Relaxed structures: InOCl on antimonene

In the stack, the two sheets are strained by up to about 3% to share a cell.

The stack (Cl28In28O28Sb28), relaxed in r2SCAN+rVV10:
112
Lattice="10.7839 0 0 -0.02 18.6754 0 0 0 24.8483" pbc="T T F"
Sb -0.001 0.002 7.005
Sb 6.933 1.336 7.004
Sb 3.078 2.67 7.006
Sb 10.009 4.003 7.007
Sb 6.156 5.338 7.004
Sb 2.3 6.67 7.004
Sb 9.236 8.005 7.001
Sb 5.377 9.339 6.999
Sb 1.532 10.672 6.997
Sb 8.458 12.008 6.995
Sb 4.608 13.339 6.997
Sb 0.758 14.677 6.994
Sb 7.684 16.008 7.001
Sb 3.838 17.344 6.998
Sb 2.313 0.439 8.631
Sb 9.24 1.778 8.641
Sb 5.389 3.112 8.636
Sb 1.532 4.446 8.64
Sb 8.465 5.784 8.636
Sb 4.608 7.115 8.633
Sb 0.759 8.453 8.634
Sb 7.686 9.784 8.622
Sb 3.837 11.118 8.632
Sb -0.013 12.453 8.616
Sb 6.914 13.78 8.628
Sb 3.07 15.12 8.624
Sb 9.996 16.445 8.627
Sb 6.145 17.786 8.635
Cl 1.462 1.509 12.232
Cl 6.855 1.501 12.225
Cl 3.772 4.173 12.227
Cl 9.165 4.167 12.227
Cl 0.687 6.834 12.228
Cl 6.085 6.839 12.229
Cl 2.995 9.504 12.225
Cl 8.394 9.505 12.239
Cl 5.307 12.177 12.225
Cl 10.695 12.17 12.243
Cl 2.213 14.838 12.236
Cl 7.617 14.85 12.23
Cl 4.523 17.507 12.227
Cl 9.922 17.52 12.234
In 0.311 0.17 14.042
In 5.703 0.169 14.039
In 2.619 2.837 14.04
In 8.011 2.836 14.039
In 4.927 5.504 14.04
In 10.319 5.504 14.039
In 1.843 8.172 14.039
In 7.236 8.171 14.043
In 4.151 10.84 14.039
In 9.543 10.84 14.046
In 1.067 13.508 14.045
In 6.459 13.508 14.04
In 3.375 16.177 14.042
In 8.767 16.177 14.042
O 4.161 1.504 14.665
O 9.552 1.505 14.668
O 1.077 4.172 14.667
O 6.469 4.172 14.666
O 3.385 6.84 14.666
O 8.778 6.839 14.667
O 0.302 9.507 14.668
O 5.693 9.508 14.666
O 2.61 12.175 14.667
O 8 12.176 14.667
O 4.917 14.844 14.665
O 10.308 14.844 14.667
O 1.833 17.512 14.667
O 7.224 17.512 14.666
O 1.463 1.504 15.419
O 6.855 1.505 15.418
O 3.772 4.172 15.418
O 9.163 4.173 15.418
O 0.688 6.841 15.418
O 6.079 6.84 15.419
O 2.996 9.509 15.418
O 8.387 9.508 15.421
O 5.303 12.176 15.418
O 10.696 12.177 15.423
O 2.22 14.845 15.421
O 7.61 14.844 15.419
O 4.528 17.513 15.418
O 9.919 17.512 15.42
In 3.005 0.17 16.046
In 8.397 0.171 16.046
In 5.314 2.838 16.046
In 10.705 2.838 16.046
In 2.229 5.506 16.046
In 7.622 5.506 16.046
In 4.537 8.174 16.046
In 9.93 8.174 16.046
In 1.453 10.842 16.047
In 6.845 10.842 16.046
In 3.761 13.51 16.046
In 9.153 13.51 16.047
In 0.677 16.178 16.046
In 6.069 16.178 16.046
Cl 4.16 1.504 17.851
Cl 9.552 1.504 17.852
Cl 1.076 4.172 17.852
Cl 6.468 4.172 17.851
Cl 3.384 6.84 17.851
Cl 8.776 6.84 17.852
Cl 0.3 9.507 17.852
Cl 5.692 9.507 17.851
Cl 2.608 12.175 17.852
Cl 8 12.175 17.852
Cl 4.916 14.843 17.851
Cl 10.308 14.843 17.852
Cl 1.832 17.511 17.852
Cl 7.224 17.511 17.851
